Relaxed structures: Fm-3m ScS(100) on P4/mmm BaNb7O9(001)

5 cells of ScS(100) on 4 of BaNb7O9(001), with [031] along [100]; the film is strained by +1.8% and +1.8% in the plane and −0.3% along its normal. The learned potential PET-MAD placed the film on the substrate, for up to three pairs of terminations. DFT then relaxed up to 6 Å on each side of the interface, with the rest of the substrate held and the rest of the film rigid, and the same atoms of each slab alone.

The interface (4 Ba, 28 Nb, 36 O, 25 S and 25 Sc atoms), relaxed in r2SCAN+rVV10:
118
Lattice="8.3824 0 0 0 8.3824 0 0 0 38.4" pbc="T T F"
O 2.09 2.096 7.573
O 6.281 2.096 7.573
O 2.09 6.287 7.573
O 6.281 6.287 7.573
Ba 0.002 0.002 7.679
Ba 4.193 0.002 7.679
Ba 0.002 4.193 7.679
Ba 4.193 4.193 7.679
O 2.094 0 9.509
O 6.285 0 9.509
O 0 2.099 9.509
O 4.191 2.099 9.509
O 2.094 4.191 9.509
O 6.285 4.191 9.509
O 0 6.29 9.509
O 4.191 6.29 9.509
Nb 2.096 2.097 9.62
Nb 6.287 2.097 9.62
Nb 2.096 6.288 9.62
Nb 6.287 6.288 9.62
Nb -0.001 2.093 11.615
Nb 4.191 2.093 11.615
Nb 2.098 4.189 11.616
Nb 6.289 4.189 11.616
Nb -0.001 6.285 11.615
Nb 4.191 6.285 11.615
Nb 2.098 8.381 11.616
Nb 6.289 8.381 11.616
O 0.001 4.19 11.701
O 4.192 4.19 11.701
O 0.001 8.381 11.701
O 4.192 8.381 11.701
O 0.019 2.109 13.708
O 2.08 4.208 13.708
O 6.302 4.172 13.708
O 8.365 6.27 13.708
O 2.086 0.016 13.78
Nb 2.125 2.106 13.762
O 4.209 2.103 13.779
Nb 6.3 2.066 13.761
Nb 2.084 6.314 13.761
O 4.175 6.276 13.779
Nb 6.259 6.273 13.762
O 6.296 8.363 13.779
O 0 4.19 15.692
Nb 0.007 2.09 15.796
Nb 2.101 4.198 15.796
O 4.192 4.19 15.822
Nb 6.282 4.181 15.795
Nb 8.375 6.29 15.796
O 0 8.381 15.823
Nb 2.103 0.039 15.931
Nb 4.232 2.087 15.93
Nb 4.151 6.292 15.93
Nb 6.279 8.34 15.931
O 4.191 8.381 15.894
O 0.113 2.352 17.812
O 6.543 4.076 17.811
O 1.839 4.303 17.812
O 8.27 6.027 17.812
Nb 6.44 1.934 17.885
Nb 2.256 2.248 17.886
Nb 6.127 6.131 17.886
Nb 1.943 6.445 17.886
O 1.945 0.17 18.052
O 4.362 2.244 18.05
O 4.021 6.134 18.051
O 6.438 8.209 18.052
Sc -0.001 4.19 18.91
Sc 1.711 0.625 20.234
Sc 4.823 2.481 20.234
Sc 3.562 5.898 20.233
Sc 6.674 7.754 20.234
S 7.524 1.791 20.353
S 2.401 3.328 20.353
S 5.985 5.051 20.353
S 0.862 6.587 20.353
S 4.192 8.381 20.355
S 1.66 0.812 22.888
Sc 7.515 1.704 22.903
S 5.007 2.531 22.888
Sc 2.486 3.32 22.903
S 0.002 4.189 22.923
Sc 5.9 5.059 22.903
S 3.379 5.848 22.888
Sc 0.871 6.675 22.903
S 6.726 7.567 22.888
Sc 4.193 8.381 22.916
Sc 1.678 0.837 25.509
S 7.546 1.675 25.509
Sc 5.031 2.513 25.509
S 2.517 3.351 25.509
Sc 0.002 4.189 25.509
S 5.869 5.028 25.509
Sc 3.355 5.866 25.509
S 0.84 6.704 25.509
Sc 6.708 7.542 25.509
S 4.193 8.381 25.509
S 1.678 0.833 28.042
S 5.031 2.509 28.042
S 0.002 4.186 28.042
S 3.355 5.862 28.042
S 6.708 7.539 28.042
Sc 7.549 1.672 28.115
Sc 2.52 3.349 28.115
Sc 5.873 5.025 28.115
Sc 0.843 6.702 28.115
Sc 4.196 8.378 28.115
Sc 1.682 0.834 30.498
Sc 5.035 2.51 30.498
Sc 0.006 4.187 30.498
Sc 3.359 5.863 30.498
Sc 6.712 7.54 30.498
S 7.549 1.672 30.781
S 2.52 3.348 30.781
S 5.873 5.025 30.781
S 0.843 6.701 30.781
S 4.196 8.378 30.781

The strained slab of Fm-3m ScS(100) alone (25 S and 25 Sc atoms), relaxed in r2SCAN+rVV10:
50
Lattice="8.3824 0 0 0 8.3824 0 0 0 24" pbc="T T F"
S 4.207 0 6.68
S 7.56 1.676 6.68
S 2.53 3.353 6.68
S 5.883 5.029 6.68
S 0.854 6.706 6.68
Sc 1.692 0.838 6.997
Sc 5.045 2.515 6.997
Sc 0.015 4.191 6.997
Sc 3.369 5.867 6.997
Sc 6.722 7.544 6.997
Sc 4.207 0 9.338
Sc 7.559 1.677 9.338
Sc 2.53 3.353 9.338
Sc 5.883 5.029 9.338
Sc 0.853 6.706 9.338
S 1.692 0.838 9.458
S 5.045 2.515 9.458
S 0.015 4.191 9.458
S 3.368 5.868 9.458
S 6.721 7.544 9.458
S 4.206 0.003 12.005
Sc 1.691 0.841 12.005
S 7.559 1.68 12.005
Sc 5.044 2.518 12.005
S 2.529 3.356 12.005
Sc 0.015 4.194 12.005
S 5.883 5.033 12.005
Sc 3.368 5.871 12.005
S 0.853 6.709 12.005
Sc 6.721 7.547 12.005
S 1.691 0.838 14.538
S 5.044 2.514 14.538
S 0.015 4.191 14.538
S 3.368 5.867 14.538
S 6.721 7.544 14.538
Sc 4.209 0.001 14.611
Sc 7.562 1.677 14.611
Sc 2.533 3.354 14.611
Sc 5.886 5.03 14.611
Sc 0.856 6.707 14.611
Sc 1.695 0.839 16.994
Sc 5.048 2.515 16.994
Sc 0.019 4.192 16.994
Sc 3.372 5.868 16.994
Sc 6.725 7.545 16.994
S 4.209 0 17.277
S 7.562 1.677 17.277
S 2.533 3.353 17.277
S 5.886 5.03 17.277
S 0.856 6.706 17.277

The interface (4 Ba, 28 Nb, 36 O, 25 S and 25 Sc atoms), relaxed in r2SCAN+rVV10:
118
Lattice="8.3824 0 0 0 8.3824 0 0 0 38.4" pbc="T T F"
O 2.085 0.005 7.221
O 6.276 0.005 7.221
O 4.185 2.095 7.224
O 8.377 2.095 7.224
O 2.085 4.196 7.221
O 6.276 4.196 7.221
O 4.185 6.286 7.224
O 8.377 6.286 7.224
Nb 2.094 2.106 7.353
Nb 6.286 2.106 7.353
Nb 2.094 6.297 7.353
Nb 6.286 6.297 7.353
Nb 4.185 2.099 9.253
Nb 8.377 2.099 9.253
Nb 2.093 4.183 9.253
Nb 6.284 4.183 9.253
Nb 4.185 6.29 9.253
Nb 8.377 6.29 9.253
Nb 2.093 8.374 9.253
Nb 6.284 8.374 9.253
O 4.188 0.003 9.419
O 8.379 0.003 9.419
O 4.188 4.194 9.419
O 8.379 4.194 9.419
O 2.086 0.005 11.442
O 6.277 0.005 11.442
O 4.187 2.096 11.442
O 8.378 2.096 11.442
O 2.086 4.196 11.442
O 6.277 4.196 11.442
O 4.187 6.287 11.442
O 8.378 6.287 11.442
Nb 2.093 2.099 11.475
Nb 6.284 2.099 11.475
Nb 2.093 6.29 11.475
Nb 6.284 6.29 11.475
O 4.182 -0.001 13.521
Nb 0.009 2.097 13.54
Nb 4.17 2.099 13.539
O 4.183 4.197 13.521
Nb 6.282 4.207 13.54
O 8.381 4.196 13.521
Nb 6.28 8.368 13.539
O 8.38 8.381 13.521
Nb 2.091 4.208 13.577
Nb 0.01 6.288 13.579
Nb 4.169 6.289 13.577
Nb 2.089 8.368 13.578
Nb 6.28 2.102 15.525
O 6.276 0.008 15.637
Nb 2.088 2.093 15.574
O 4.186 2.104 15.64
O 8.374 2.091 15.641
O 6.288 4.196 15.644
Nb 2.093 6.286 15.56
Nb 6.283 6.293 15.575
O 2.091 4.198 15.682
O 0.003 6.286 15.686
O 4.18 6.288 15.681
O 2.088 8.374 15.684
Ba 4.178 0.112 17.532
O 6.28 2.103 17.543
Ba 0.014 4.066 17.538
Ba 4.294 4.201 17.53
Ba 8.247 8.37 17.54
O 2.086 2.098 17.599
O 6.279 6.327 17.599
O 2.132 6.258 18.136
Sc 2.146 6.254 20.046
S 3.031 0.353 20.648
S 1.304 3.755 20.65
S 4.651 5.376 20.648
S 8.053 7.104 20.648
S 6.364 2.045 20.7
Sc 0.534 1.241 20.993
Sc 3.815 2.865 20.998
Sc 7.167 4.595 21.003
Sc 5.542 7.874 20.988
Sc 3.036 0.39 23.291
Sc 6.359 2.049 23.323
Sc 1.299 3.713 23.292
Sc 4.695 5.372 23.291
S 2.166 6.243 23.313
Sc 8.018 7.11 23.291
S 0.498 1.206 23.438
S 3.836 2.895 23.44
S 7.202 4.572 23.442
S 5.513 7.91 23.436
S 3.005 0.374 25.968
Sc 0.49 1.212 25.968
S 6.358 2.05 25.968
Sc 3.843 2.889 25.968
S 1.328 3.727 25.968
Sc 7.196 4.565 25.968
S 4.681 5.404 25.968
Sc 2.166 6.242 25.968
S 8.034 7.08 25.968
Sc 5.519 7.918 25.968
S 0.49 1.209 28.502
S 3.843 2.885 28.502
S 7.196 4.562 28.502
S 2.166 6.238 28.502
S 5.519 7.915 28.502
Sc 3.008 0.372 28.574
Sc 6.361 2.048 28.574
Sc 1.331 3.725 28.574
Sc 4.684 5.401 28.574
Sc 8.037 7.078 28.574
Sc 0.494 1.21 30.958
Sc 3.847 2.886 30.958
Sc 7.2 4.562 30.958
Sc 2.17 6.239 30.958
Sc 5.523 7.915 30.958
S 3.008 0.371 31.24
S 6.361 2.048 31.24
S 1.332 3.724 31.24
S 4.684 5.401 31.24
S 8.037 7.077 31.24
